Relaxed point defects in AgAlP2S6 (Fdd2)

Each is one defect in a periodic cell, named by the atoms that it adds and removes. Nearby atoms may have rearranged, and its site needn't be the most stable one. Unless it was free, the lattice is the bulk crystal's, which may come from another functional.

One interstitial P atom (Ag6Al6P13S36, charge -3), relaxed in r2SCAN+rVV10:
61
Lattice="0 -10.7668 0 0 -5.3834 10.3682 -11.5963 -5.3834 0" pbc="T T T"
S -4.042 -3.098 0.015
Ag -8.63 -11.619 0.142
S -0.01 -7.848 0.145
Ag -0.21 -0.395 0.138
S -11.515 -8.451 0.229
S -7.927 -8.125 0.163
S -3.663 -7.966 0.158
S -8.131 -14.051 0.67
S -5.712 -11.339 0.968
Al -5.955 -13.561 1.598
Al -1.822 -7.902 1.696
Al -9.612 -8.221 1.791
S -2.018 -10.377 1.932
S -9.675 -5.795 1.936
S -1.701 -5.546 2.015
S -5.875 -5.169 2.116
S -9.665 -10.565 2.191
S -3.97 -13.525 3.268
S -0.099 -8.227 3.44
S -3.564 -7.76 3.389
S -7.929 -8.185 3.529
S -11.447 -7.974 3.548
P -10.745 -16.855 3.597
P -0.871 -10.091 3.567
P -2.844 -5.857 3.64
P -4.661 -4.632 3.611
S -7.243 -13.133 3.691
P -6.471 -11.213 3.775
P -8.409 -10.135 3.762
Ag -9.516 -13.341 5.038
Ag -2.055 -13.291 5.036
S -9.794 -16.208 5.268
S -1.833 -10.584 5.292
S -1.907 -5.309 5.345
S -5.535 -15.865 5.36
S -9.531 -10.63 5.408
Ag -4.478 -8.777 5.518
S -5.949 -10.715 5.751
Al -11.586 -16.116 6.859
Al -3.814 -15.982 6.95
S -11.526 -18.509 7.124
S -3.699 -13.428 7.082
Al -7.872 -10.666 7.117
S -0.031 -8.344 7.146
S -7.847 -13.129 7.175
S -3.348 -7.43 7.255
S -8.128 -8.419 7.58
S -5.521 -15.361 8.399
S -9.797 -16.01 8.501
S -1.64 -10.797 8.618
P -5.023 -8.003 8.588
S -2.066 -15.791 8.731
P -10.574 -14.172 8.807
P -2.737 -13.91 8.787
P -0.954 -12.684 8.798
S -9.815 -11.041 8.753
P -8.89 -12.831 8.872
S -6.547 -10.868 9.048
P -6.243 -17.034 9.32
P -7.032 -8.852 9.268
Ag -4.146 -10.954 10.003

One interstitial P atom (Ag6Al6P13S36, charge +2, atomic moments summing to 0.6 μB), loosely relaxed in r2SCAN+rVV10:
61
Lattice="0 -10.7668 0 0 -5.3834 10.3682 -11.5963 -5.3834 0" pbc="T T T"
S -0.013 -8.003 0.007
Ag -0.06 -0.175 0.033
S -11.571 -8.303 0.147
S -3.685 -8.145 0.097
S -7.601 -13.443 0.216
S -7.898 -8.163 0.206
S -4 -2.449 0.196
Al -1.768 -8.123 1.55
Al -5.744 -13.688 1.659
Al -9.788 -8.173 1.716
S -1.961 -10.524 1.861
S -9.611 -5.746 1.904
S -1.844 -5.689 1.894
S -5.876 -5.197 1.947
S -9.707 -10.589 2.056
S -5.572 -10.269 2.266
P -5.514 -8.227 2.914
S -7.274 -13.039 3.333
S -3.987 -13.715 3.397
S -0.161 -8.253 3.361
S -11.495 -7.925 3.441
P -0.875 -10.144 3.524
P -10.72 -16.819 3.554
S -3.377 -8.089 3.554
P -2.888 -6.026 3.575
P -4.74 -4.815 3.584
P -8.704 -10.156 3.741
S -8.245 -8.185 3.682
P -6.728 -11.157 3.777
S -1.846 -10.672 5.236
S -9.78 -16.199 5.264
S -5.679 -16.108 5.306
Ag -1.974 -13.434 5.3
S -1.987 -5.515 5.297
Ag -9.715 -13.518 5.409
S -9.587 -10.845 5.432
Ag -6.051 -8.099 5.394
S -5.868 -10.807 5.572
Al -0.032 -10.777 6.8
Al -3.843 -5.419 6.876
S -11.531 -18.582 7.026
Al -7.79 -10.825 7.048
S -3.93 -13.781 7.107
S -7.654 -13.231 7.233
S -0.123 -8.365 7.153
S -3.846 -7.832 7.164
S -7.901 -8.378 7.258
S -1.77 -10.977 8.533
S -5.618 -16.265 8.613
S -9.918 -16.056 8.578
S -2.113 -16.041 8.588
P -2.788 -14.143 8.737
P -1.019 -12.849 8.69
P -10.61 -14.173 8.787
S -9.474 -11 8.771
S -6.038 -10.604 8.812
P -4.953 -7.381 8.79
P -8.808 -12.909 8.861
P -6.709 -8.707 8.859
Ag -7.861 -16.227 10.194
Ag -3.69 -10.569 10.308

One interstitial P atom (Ag6Al6P13S36, charge -2, atomic moments summing to 0.6 μB), loosely relaxed in r2SCAN+rVV10:
61
Lattice="0 -10.7668 0 0 -5.3834 10.3682 -11.5963 -5.3834 0" pbc="T T T"
Ag -8.702 -11.691 0.1
S -7.91 -8.064 0.134
S -4.01 -3.042 0.107
Ag -0.177 -0.337 0.116
S -11.523 -8.386 0.236
S -3.659 -7.993 0.155
S -0.007 -7.872 0.169
S -7.943 -14.074 0.517
S -5.674 -11.253 1.071
Al -5.897 -13.528 1.686
Al -1.84 -7.935 1.714
Al -9.591 -8.178 1.774
S -2.02 -10.394 1.938
S -9.656 -5.741 1.937
S -1.738 -5.569 2.049
S -9.661 -10.538 2.125
S -5.859 -5.167 2.111
S -4.001 -13.535 3.365
S -3.618 -7.796 3.402
S -7.906 -8.19 3.506
S -0.144 -8.221 3.464
S -11.414 -7.953 3.521
P -10.735 -16.823 3.594
S -7.326 -13.158 3.618
P -0.887 -10.099 3.58
P -4.688 -4.658 3.645
P -6.509 -11.253 3.743
P -8.417 -10.135 3.711
P -2.888 -5.905 3.666
Ag -1.936 -13.404 5.073
Ag -9.583 -13.347 5.053
S -9.797 -16.185 5.277
S -1.844 -10.622 5.297
S -5.59 -15.899 5.375
S -9.557 -10.62 5.353
S -1.952 -5.4 5.393
Ag -4.621 -8.807 5.509
S -5.971 -10.825 5.712
Al -3.858 -15.958 6.949
Al -0.005 -10.726 6.858
Al -7.9 -10.72 7.036
S -11.479 -18.512 7.148
S -3.668 -13.436 7.068
S -7.877 -13.152 7.142
S -0.099 -8.323 7.166
S -3.536 -7.476 7.272
S -7.98 -8.413 7.46
S -5.548 -15.297 8.419
S -9.818 -15.964 8.494
S -1.636 -10.826 8.639
S -2.098 -15.833 8.724
S -9.728 -10.982 8.724
P -10.613 -14.133 8.812
P -2.724 -13.931 8.784
P -8.898 -12.822 8.846
P -0.932 -12.71 8.813
P -5.036 -7.844 8.799
S -6.346 -10.883 8.892
P -6.916 -8.946 9.104
P -6.272 -16.874 9.455
Ag -4.032 -10.921 10.114

One interstitial S atom (Ag6Al6P12S37, charge +2), loosely relaxed in r2SCAN+rVV10:
61
Lattice="0 -10.7668 0 0 -5.3834 10.3682 -11.5963 -5.3834 0" pbc="T T T"
Ag -7.889 -10.91 0.048
S -7.77 -8.149 0.079
Ag -0.296 -0.429 0.067
S -7.67 -13.583 0.178
S -3.823 -7.973 0.267
Ag -4.083 -5.348 0.264
S -3.988 -2.661 0.275
S -0.141 -7.753 0.508
Al -9.639 -8.149 1.547
S -9.726 -5.626 1.592
Al -5.877 -13.405 1.738
S -2.162 -10.356 1.918
Al -2.058 -7.925 1.875
S -5.749 -11.002 1.955
S -9.751 -10.552 1.972
S -1.972 -5.495 2.106
S -5.967 -5.018 2.181
S -11.521 -7.848 3.075
P -10.777 -16.738 3.271
S -8.061 -8.164 3.435
P -0.973 -10.094 3.501
S -7.453 -13.219 3.591
P -6.813 -11.279 3.637
P -8.652 -10.085 3.597
S -0.34 -8.185 3.613
S -4.159 -13.51 3.733
S -3.713 -7.793 3.651
P -3.05 -5.891 3.755
P -4.851 -4.648 3.825
S -9.719 -16.192 4.96
Ag -1.956 -13.507 5.053
Ag -9.573 -13.413 5.051
S -1.83 -10.809 5.208
S -9.536 -10.73 5.336
S -5.868 -10.666 5.328
Ag -5.827 -7.949 5.372
S -5.752 -16.03 5.541
S -2.057 -5.323 5.466
S -11.3 -18.541 6.148
Al -11.473 -16.163 6.626
S -11.485 -13.781 6.917
Al -7.677 -10.792 6.914
Al -3.897 -16.076 7.081
S -7.483 -13.209 7.075
S -7.782 -8.356 7.188
S -3.876 -13.657 7.305
S -3.731 -7.73 7.289
S -11.19 -19.311 7.973
S -9.683 -16.138 8.308
S -1.512 -11.026 8.386
P -10.396 -14.258 8.571
S -9.381 -11.074 8.624
P -8.633 -12.94 8.697
S -5.946 -10.597 8.678
S -5.584 -16.292 8.831
P -6.67 -8.722 8.838
S -2.2 -15.935 8.868
P -4.891 -7.418 8.908
P -2.825 -14.006 8.981
P -0.971 -12.805 9.094
S -11.406 -13.817 10.291

One interstitial S atom (Ag6Al6P12S37, charge +4), relaxed in r2SCAN+rVV10:
61
Lattice="0 -10.7668 0 0 -5.3834 10.3682 -11.5963 -5.3834 0" pbc="T T T"
S -7.936 -8.115 0.044
S -3.66 -8.045 0.038
S -7.655 -13.368 0.363
S -3.937 -2.791 0.371
Al -9.909 -8.073 1.394
Al -1.688 -8.092 1.396
S -1.953 -10.481 1.668
S -9.655 -5.68 1.661
Al -5.8 -13.465 1.906
S -9.419 -10.383 1.962
S -2.185 -5.788 1.96
S -5.422 -11.174 2.19
S -6.176 -4.99 2.193
S -5.804 -8.084 2.461
S -0.357 -8.206 3.337
S -11.23 -7.96 3.341
P -10.679 -16.771 3.387
P -0.919 -10.158 3.387
P -8.344 -9.992 3.643
S -7.505 -7.975 3.642
P -3.263 -6.179 3.643
S -4.078 -13.794 3.669
S -7.514 -13.14 3.67
S -4.101 -8.192 3.653
P -6.613 -11.343 3.801
P -4.985 -4.82 3.803
S -9.729 -16.176 5.073
S -1.862 -10.75 5.078
Ag -2.022 -13.483 5.256
Ag -9.569 -13.432 5.257
S -9.403 -10.395 5.305
S -2.201 -5.778 5.302
S -5.841 -16.149 5.562
S -5.757 -10.777 5.558
Ag -5.785 -8.076 5.916
Al -11.591 -16.154 6.621
S -11.562 -18.586 6.887
S -0.027 -8.339 6.884
Al -7.675 -10.691 6.983
Al -3.921 -5.472 6.984
S -3.946 -13.828 7.099
S -7.636 -13.102 7.106
S -7.862 -8.296 7.406
S -3.715 -7.866 7.415
S -9.829 -16.036 8.355
S -1.762 -10.888 8.36
S -2.045 -15.978 8.619
P -10.583 -14.186 8.565
P -1.007 -12.737 8.566
S -9.541 -10.948 8.619
P -2.744 -14.084 8.684
P -8.843 -12.843 8.686
S -5.42 -16.322 8.996
S -6.168 -10.608 8.997
P -6.734 -8.66 9.043
P -4.85 -7.503 9.046
S -11.556 -18.562 10.268
Ag -7.744 -16.173 10.28
Ag -3.856 -10.756 10.287
S -0.038 -8.364 10.264
Ag -0.003 -5.37 10.268

One interstitial S atom (Ag6Al6P12S37, charge -2), relaxed in r2SCAN+rVV10:
61
Lattice="0 -10.7668 0 0 -5.3834 10.3682 -11.5963 -5.3834 0" pbc="T T T"
Ag -0.204 -0.184 0.023
S -7.76 -13.719 0.145
S -3.741 -8.206 0.22
S -0.091 -8.111 0.163
S -7.861 -7.909 0.161
S -11.508 -8.258 0.265
S -5.193 -11.528 0.35
Al -5.541 -13.572 1.358
Al -9.628 -8.084 1.792
Al -1.895 -8.045 1.789
S -9.501 -10.478 1.944
S -5.812 -5.15 1.89
S -1.99 -10.489 2.028
S -9.624 -5.669 2.017
S -1.671 -5.679 2.016
S -5.354 -10.102 2.576
S -3.807 -13.567 3.14
S -7.143 -13.027 3.167
P -4.629 -4.631 3.428
S -0.14 -8.277 3.53
S -11.406 -7.955 3.53
S -3.574 -7.819 3.542
S -8.008 -8.133 3.63
P -2.865 -5.928 3.621
P -10.708 -16.839 3.663
P -6.547 -11.166 3.685
P -0.871 -10.155 3.667
P -8.487 -10.103 3.664
S -5.676 -15.788 5.106
Ag -9.72 -13.505 5.34
Ag -2.212 -13.329 5.256
S -9.578 -10.79 5.257
S -9.769 -16.26 5.388
S -1.824 -10.692 5.387
Ag -5.831 -8.171 5.409
S -2.068 -5.334 5.395
S -5.933 -10.945 5.611
Al -4.118 -16.121 6.786
Al -7.876 -10.772 6.932
Al -11.587 -16.249 6.97
S -11.546 -18.686 7.149
S -7.977 -8.382 7.128
S -3.945 -7.678 7.135
S -3.991 -13.689 7.228
S -7.796 -13.227 7.176
S -0.154 -8.448 7.268
S -6.104 -16.337 7.935
S -9.674 -10.992 8.643
S -6.222 -10.634 8.605
S -9.861 -16.055 8.729
S -2.31 -16.077 8.703
S -1.662 -11.027 8.687
P -2.856 -14.163 8.822
P -1.026 -12.93 8.813
P -8.881 -12.838 8.828
P -6.834 -8.696 8.784
P -10.604 -14.186 8.889
P -5.094 -7.302 8.878
Ag -4.112 -11.201 10.143
S -3.898 -8.724 10.135
Ag -7.548 -16.036 10.365

One interstitial S atom (Ag6Al6P12S37, charge +1, atomic moments summing to 0.7 μB), relaxed in r2SCAN+rVV10:
61
Lattice="0 -10.7668 0 0 -5.3834 10.3682 -11.5963 -5.3834 0" pbc="T T T"
Ag -7.906 -10.916 0.063
S -7.769 -8.135 0.081
Ag -0.297 -0.446 0.06
S -7.649 -13.592 0.176
S -3.815 -7.997 0.236
Ag -4.114 -5.37 0.296
S -3.983 -2.661 0.256
S -0.161 -7.74 0.536
Al -9.638 -8.119 1.565
S -9.717 -5.614 1.593
Al -5.851 -13.408 1.756
S -5.753 -10.997 1.948
S -2.147 -10.363 1.926
Al -2.079 -7.938 1.873
S -9.76 -10.516 1.988
S -2.002 -5.508 2.109
S -5.994 -5.036 2.176
S -11.489 -7.821 3.111
P -10.751 -16.705 3.292
S -8.022 -8.154 3.427
S -7.516 -13.209 3.518
P -0.96 -10.078 3.513
P -6.83 -11.3 3.622
P -8.642 -10.065 3.604
S -0.351 -8.161 3.608
S -3.765 -7.812 3.613
S -4.153 -13.529 3.651
P -3.078 -5.917 3.755
P -4.863 -4.652 3.808
S -9.688 -16.143 4.95
Ag -1.971 -13.516 5.071
Ag -9.6 -13.376 5.09
S -1.81 -10.78 5.217
S -9.534 -10.689 5.339
S -5.873 -10.724 5.319
Ag -5.834 -7.953 5.38
S -5.759 -15.991 5.537
S -2.078 -5.382 5.46
S -11.273 -18.552 6.187
Al -11.448 -16.188 6.619
Al -7.682 -10.795 6.903
S -11.516 -13.797 6.951
Al -3.897 -16.091 7.066
S -7.504 -13.213 7.075
S -7.776 -8.36 7.183
S -3.853 -13.67 7.286
S -3.748 -7.745 7.268
S -11.096 -19.243 8.054
S -9.676 -16.125 8.332
S -1.507 -11.035 8.387
P -10.41 -14.252 8.587
S -9.384 -11.068 8.623
P -8.646 -12.938 8.704
S -5.942 -10.603 8.658
S -5.584 -16.297 8.813
S -2.18 -15.956 8.836
P -6.666 -8.729 8.833
P -4.892 -7.426 8.896
P -2.793 -14.027 8.96
P -0.952 -12.807 9.101
S -11.407 -13.818 10.316

One interstitial S atom (Ag6Al6P12S37, charge +3, atomic moments summing to 0.8 μB), relaxed in r2SCAN+rVV10:
61
Lattice="0 -10.7668 0 0 -5.3834 10.3682 -11.5963 -5.3834 0" pbc="T T T"
S -7.945 -8.087 0.049
S -3.65 -8.076 0.042
S -7.656 -13.386 0.353
S -3.937 -2.775 0.359
Al -9.909 -8.065 1.413
Al -1.687 -8.1 1.41
S -1.965 -10.476 1.705
S -9.636 -5.686 1.703
Al -5.8 -13.465 1.902
S -9.43 -10.37 1.968
S -2.174 -5.797 1.965
S -5.446 -11.175 2.164
S -6.153 -4.989 2.166
S -5.803 -8.083 2.454
S -0.332 -8.209 3.338
S -11.26 -7.953 3.346
P -10.682 -16.774 3.407
P -0.914 -10.153 3.406
S -4.072 -13.788 3.65
P -8.349 -9.989 3.642
S -4.102 -8.192 3.641
S -7.503 -7.974 3.641
P -3.252 -6.179 3.642
S -7.521 -13.147 3.653
P -6.629 -11.35 3.779
P -4.969 -4.816 3.78
S -9.738 -16.186 5.098
S -1.856 -10.734 5.102
Ag -2.021 -13.471 5.266
Ag -9.577 -13.433 5.274
S -9.399 -10.373 5.31
S -2.196 -5.8 5.306
S -5.828 -16.144 5.539
S -5.767 -10.788 5.537
Ag -5.785 -8.082 5.908
Al -11.593 -16.152 6.644
S -11.544 -18.58 6.907
S -0.049 -8.344 6.911
Al -7.678 -10.689 6.985
Al -3.914 -5.476 6.984
S -3.949 -13.83 7.106
S -7.637 -13.101 7.113
S -7.86 -8.291 7.401
S -3.72 -7.871 7.408
S -9.833 -16.023 8.382
S -1.76 -10.904 8.383
S -2.032 -15.988 8.59
P -10.587 -14.169 8.579
P -1.005 -12.757 8.576
S -9.553 -10.939 8.593
P -2.742 -14.102 8.684
P -8.846 -12.826 8.689
S -5.436 -16.323 8.95
S -6.153 -10.607 8.952
P -6.732 -8.665 9.036
P -4.855 -7.497 9.038
Ag -7.763 -16.174 10.249
S -11.556 -18.58 10.281
Ag -11.593 -10.753 10.284
Ag -3.836 -10.757 10.254
S -0.037 -8.347 10.282

One interstitial S atom (Ag6Al6P12S37, charge -1, atomic moments summing to 0.7 μB), loosely relaxed in r2SCAN+rVV10:
61
Lattice="0 -10.7668 0 0 -5.3834 10.3682 -11.5963 -5.3834 0" pbc="T T T"
S -7.709 -13.778 0.085
Ag -0.005 -10.829 0.161
S -3.774 -8.273 0.235
S -0.127 -8.162 0.23
S -7.893 -7.781 0.162
S -4.922 -11.703 0.326
S -11.524 -8.144 0.269
Al -5.648 -13.698 1.349
Al -9.672 -8.066 1.813
Al -1.938 -8.112 1.843
S -9.56 -10.435 1.889
S -5.837 -5.245 1.926
S -1.753 -5.738 2.014
S -2.025 -10.538 2.097
S -9.636 -5.648 2.099
S -5.519 -10.081 2.365
S -3.87 -13.61 3.123
S -7.22 -13.058 3.078
P -4.667 -4.671 3.462
P -6.651 -11.187 3.554
P -8.564 -10.099 3.598
S -0.208 -8.298 3.586
S -8.034 -8.14 3.617
S -11.422 -7.962 3.574
S -3.642 -7.858 3.571
P -2.911 -5.971 3.644
P -10.735 -16.844 3.739
P -0.915 -10.183 3.742
S -5.688 -15.788 5.163
Ag -2.207 -13.364 5.175
S -9.575 -10.805 5.231
Ag -5.823 -8.202 5.336
S -5.916 -10.945 5.436
S -2.078 -5.346 5.393
S -9.801 -16.262 5.458
Ag -9.895 -13.497 5.467
S -1.847 -10.737 5.469
Al -4.06 -16.071 6.83
Al -7.833 -10.793 6.838
S -7.811 -13.247 7.132
Al -0.002 -10.857 7.057
S -7.924 -8.391 7.075
S -3.947 -7.671 7.108
S -11.539 -18.67 7.231
S -3.994 -13.651 7.236
S -0.222 -8.42 7.314
S -6.104 -16.351 8.023
S -6.098 -10.655 8.464
S -9.63 -10.942 8.563
S -2.323 -16.074 8.65
P -6.797 -8.755 8.721
S -9.888 -16.008 8.782
P -2.867 -14.164 8.824
P -8.896 -12.798 8.773
S -1.69 -11.037 8.8
P -5.059 -7.385 8.833
P -10.628 -14.144 8.909
P -1.039 -12.938 8.876
Ag -6.628 -15.294 10.227
Ag -4.142 -11.259 10.186
S -3.921 -8.799 10.157

Ag in place of one Al atom (Ag7Al5P12S36, charge +2), relaxed in r2SCAN+rVV10:
60
Lattice="0 -10.7668 0 0 -5.3834 10.3682 -11.5963 -5.3834 0" pbc="T T T"
S -7.641 -13.517 0.08
Ag -7.844 -10.788 0.11
Ag -0.005 -10.776 0.069
Ag -3.758 -5.377 0.11
S -3.963 -2.647 0.083
S -11.492 -8.213 0.172
S -7.811 -8.061 0.196
S -3.788 -8.1 0.196
S -0.108 -7.953 0.18
Al -5.802 -13.467 1.643
Al -9.684 -8.115 1.755
Al -1.918 -8.051 1.759
S -5.833 -11.026 1.851
S -1.972 -10.501 1.922
S -9.639 -5.663 1.916
S -5.772 -5.14 1.853
S -9.794 -10.536 2.009
S -1.81 -5.631 2.014
S -4.064 -13.581 3.386
S -7.539 -13.35 3.389
S -7.961 -8.282 3.499
S -0.202 -8.244 3.494
S -11.407 -7.922 3.487
S -3.646 -7.883 3.501
P -10.705 -16.801 3.604
P -6.868 -11.455 3.566
P -8.647 -10.176 3.635
P -0.904 -10.133 3.609
P -2.958 -5.989 3.639
P -4.736 -4.708 3.566
S -9.622 -16.254 5.214
S -5.865 -10.91 5.25
S -1.976 -10.682 5.225
Ag -5.802 -8.076 5.198
S -5.736 -16.017 5.253
Ag -9.634 -13.518 5.259
Ag -1.964 -13.41 5.27
S -9.559 -10.773 5.357
S -2.044 -5.389 5.359
Ag -11.594 -16.157 6.862
Al -3.921 -16.137 6.855
Al -7.681 -10.792 6.853
S -7.801 -8.374 7.077
S -3.8 -7.787 7.08
S -11.573 -13.707 7.195
S -3.954 -13.741 7.19
S -7.641 -13.189 7.189
S -0.019 -13.224 7.205
S -5.595 -16.314 8.625
S -6.008 -10.614 8.621
S -9.722 -15.996 8.722
S -9.454 -10.938 8.746
S -1.877 -10.936 8.728
P -6.697 -8.718 8.726
P -4.905 -7.443 8.728
S -2.146 -15.994 8.752
P -2.862 -14.112 8.848
P -8.733 -12.819 8.846
P -10.494 -14.108 8.859
P -1.102 -12.821 8.865

Ag in place of one Al atom (Ag7Al5P12S36, charge -2), loosely relaxed in r2SCAN+rVV10:
60
Lattice="0 -10.7668 0 0 -5.3834 10.3682 -11.5963 -5.3834 0" pbc="T T T"
Ag -7.743 -10.655 0.042
Ag -3.857 -5.49 0.045
S -7.614 -13.571 0.119
S -3.989 -2.577 0.12
S -3.815 -8.266 0.212
S -11.462 -8.122 0.196
S -0.141 -8.023 0.19
S -7.787 -7.881 0.213
Al -5.801 -13.458 1.697
Al -1.938 -8.13 1.727
Al -9.663 -8.02 1.73
S -5.753 -11.032 1.941
S -1.97 -10.536 1.868
S -9.625 -5.616 1.871
S -5.849 -5.118 1.939
S -9.728 -10.452 1.992
S -1.873 -5.698 1.991
S -4.054 -13.611 3.424
S -7.545 -13.309 3.424
S -0.307 -8.274 3.509
S -7.883 -8.239 3.498
S -11.29 -7.875 3.514
S -3.716 -7.914 3.495
P -10.63 -16.717 3.605
P -6.852 -11.424 3.59
P -0.968 -10.198 3.601
P -8.613 -10.117 3.624
P -2.988 -6.035 3.624
P -4.749 -4.729 3.589
S -9.487 -16.175 5.148
S -2.112 -10.737 5.145
S -5.704 -16.018 5.311
S -5.896 -10.901 5.312
S -9.541 -10.733 5.333
Ag -5.797 -8.078 5.258
S -2.061 -5.421 5.333
Ag -9.767 -13.542 5.43
Ag -1.842 -13.371 5.426
Ag -0.002 -10.763 6.558
Al -3.879 -16.112 6.897
Al -7.723 -10.807 6.897
S -7.791 -8.372 7.123
S -3.81 -7.78 7.125
S -3.968 -13.724 7.198
S -7.638 -13.195 7.199
S -11.558 -18.795 7.277
S -0.049 -8.12 7.285
S -5.656 -16.314 8.604
S -2.198 -16.021 8.646
S -9.407 -10.897 8.645
S -5.948 -10.605 8.604
S -9.773 -15.944 8.812
P -10.539 -14.103 8.829
P -2.846 -14.113 8.848
P -8.758 -12.805 8.849
P -1.066 -12.813 8.823
S -1.833 -10.972 8.806
P -6.679 -8.731 8.768
P -4.924 -7.42 8.769
Ag -11.591 -21.528 10.367

Ag in place of one Al atom (Ag7Al5P12S36, charge +3, atomic moments summing to 0.8 μB), relaxed in r2SCAN+rVV10:
60
Lattice="0 -10.7668 0 0 -5.3834 10.3682 -11.5963 -5.3834 0" pbc="T T T"
S -7.642 -13.509 0.073
Ag -7.845 -10.788 0.106
Ag -0.004 -10.774 0.057
Ag -3.757 -5.375 0.105
S -3.959 -2.654 0.078
S -11.496 -8.205 0.184
S -7.806 -8.076 0.197
S -3.795 -8.085 0.201
S -0.106 -7.959 0.19
Al -5.801 -13.466 1.625
S -5.833 -11.018 1.837
Al -9.684 -8.116 1.751
Al -1.918 -8.049 1.757
S -5.77 -5.145 1.838
S -1.974 -10.506 1.917
S -9.638 -5.657 1.909
S -9.806 -10.542 2.005
S -1.798 -5.624 2.009
S -4.093 -13.58 3.407
S -7.51 -13.35 3.407
S -7.988 -8.289 3.528
S -3.614 -7.875 3.535
P -10.688 -16.778 3.606
P -6.858 -11.445 3.556
P -8.653 -10.193 3.625
P -0.917 -10.157 3.61
S -0.252 -8.25 3.562
S -11.353 -7.917 3.556
P -2.951 -5.969 3.629
P -4.745 -4.717 3.557
S -9.617 -16.175 5.217
S -5.739 -16.065 5.245
Ag -9.613 -13.505 5.193
Ag -1.985 -13.429 5.198
S -5.862 -10.865 5.241
S -1.98 -10.761 5.227
Ag -5.801 -8.079 5.171
S -9.557 -10.832 5.353
S -2.047 -5.329 5.357
Al -3.925 -16.132 6.866
Al -7.678 -10.798 6.863
Ag 0.001 -10.775 6.879
S -7.804 -8.378 7.065
S -3.795 -7.783 7.07
S -11.579 -13.716 7.201
S -3.953 -13.731 7.189
S -7.645 -13.2 7.184
S -0.019 -13.216 7.207
S -5.595 -16.314 8.624
S -6.006 -10.614 8.62
S -9.726 -15.996 8.731
S -1.875 -10.935 8.736
P -6.698 -8.719 8.717
P -4.901 -7.443 8.721
S -2.155 -15.992 8.761
P -8.733 -12.823 8.849
S -9.444 -10.941 8.751
P -10.501 -14.107 8.868
P -2.865 -14.109 8.856
P -1.099 -12.823 8.873

Ag in place of one Al atom (Ag7Al5P12S36, charge +1, atomic moments summing to 0.7 μB), relaxed in r2SCAN+rVV10:
60
Lattice="0 -10.7668 0 0 -5.3834 10.3682 -11.5963 -5.3834 0" pbc="T T T"
Ag -0.007 -10.773 0.041
S -7.633 -13.548 0.09
Ag -7.856 -10.779 0.095
Ag -3.747 -5.39 0.099
S -3.969 -2.616 0.093
S -11.484 -8.17 0.174
S -3.796 -8.143 0.202
S -7.808 -8.025 0.196
S -0.118 -7.992 0.182
Al -5.801 -13.465 1.651
Al -9.672 -8.091 1.743
Al -1.932 -8.075 1.749
S -5.821 -11.032 1.867
S -1.991 -10.516 1.937
S -9.621 -5.647 1.925
S -5.781 -5.133 1.867
S -9.78 -10.517 1.991
S -1.823 -5.649 1.997
S -4.059 -13.588 3.4
S -7.543 -13.342 3.401
S -7.941 -8.273 3.486
S -0.218 -8.248 3.485
S -11.384 -7.918 3.48
S -3.66 -7.891 3.496
P -10.697 -16.79 3.599
P -6.865 -11.45 3.568
P -8.638 -10.164 3.625
P -0.904 -10.142 3.602
P -2.965 -5.999 3.63
P -4.738 -4.712 3.568
S -9.635 -16.236 5.224
S -1.956 -10.699 5.235
Ag -5.803 -8.077 5.219
S -5.727 -16.024 5.262
Ag -9.664 -13.535 5.326
Ag -1.932 -13.4 5.329
S -5.875 -10.904 5.26
S -9.557 -10.756 5.342
S -2.047 -5.404 5.347
Ag -11.595 -16.155 6.835
Al -3.911 -16.137 6.868
Al -7.693 -10.793 6.865
S -7.794 -8.378 7.091
S -3.807 -7.784 7.094
S -11.593 -18.751 7.217
S -3.962 -13.746 7.196
S -7.636 -13.186 7.19
S -0.006 -8.176 7.209
S -5.632 -16.316 8.61
S -5.969 -10.614 8.608
S -9.778 -15.952 8.688
S -2.183 -16.023 8.735
S -1.827 -10.978 8.697
S -9.415 -10.909 8.726
P -6.685 -8.73 8.739
P -4.915 -7.433 8.742
P -10.523 -14.054 8.826
P -1.079 -12.873 8.834
P -8.729 -12.803 8.846
P -2.869 -14.129 8.854

Ag in place of one Al atom (Ag7Al5P12S36, charge -1, atomic moments summing to 0.8 μB), relaxed in r2SCAN+rVV10:
60
Lattice="0 -10.7668 0 0 -5.3834 10.3682 -11.5963 -5.3834 0" pbc="T T T"
Ag -11.591 -16.147 0.023
S -7.621 -13.559 0.1
Ag -7.807 -10.695 0.052
Ag -3.789 -5.446 0.05
S -3.981 -2.588 0.102
S -3.805 -8.222 0.203
S -11.472 -8.095 0.208
S -0.128 -8.051 0.203
S -7.796 -7.923 0.208
Al -5.801 -13.458 1.673
Al -1.944 -8.121 1.739
Al -9.656 -8.03 1.744
S -5.774 -11.03 1.904
S -1.997 -10.539 1.936
S -9.601 -5.612 1.946
S -5.827 -5.12 1.902
S -9.747 -10.467 1.974
S -1.855 -5.684 1.972
S -4.053 -13.602 3.405
S -7.547 -13.318 3.406
S -0.278 -8.257 3.504
S -7.9 -8.249 3.485
S -11.323 -7.894 3.509
S -3.701 -7.905 3.481
P -10.669 -16.747 3.624
P -6.853 -11.434 3.569
P -0.937 -10.17 3.619
P -8.619 -10.134 3.609
P -2.984 -6.019 3.607
P -4.749 -4.719 3.567
S -9.619 -16.174 5.239
S -1.991 -10.737 5.231
Ag -5.797 -8.08 5.246
S -5.71 -16.022 5.281
S -5.891 -10.9 5.283
S -9.545 -10.728 5.323
S -2.057 -5.424 5.32
Ag -9.766 -13.498 5.434
Ag -1.84 -13.414 5.429
Ag -0.008 -10.763 6.793
Al -3.891 -16.13 6.88
Al -7.711 -10.789 6.881
S -7.783 -8.365 7.103
S -3.817 -7.787 7.104
S -3.955 -13.745 7.195
S -7.646 -13.173 7.199
S -11.535 -18.932 7.275
S -0.069 -7.982 7.281
S -5.664 -16.317 8.593
S -5.938 -10.599 8.594
S -2.224 -16.062 8.685
S -9.823 -15.873 8.718
S -1.78 -11.043 8.712
S -9.377 -10.854 8.687
P -10.567 -13.99 8.811
P -1.035 -12.926 8.807
P -6.677 -8.727 8.753
P -4.924 -7.422 8.753
P -2.855 -14.153 8.852
P -8.745 -12.764 8.856
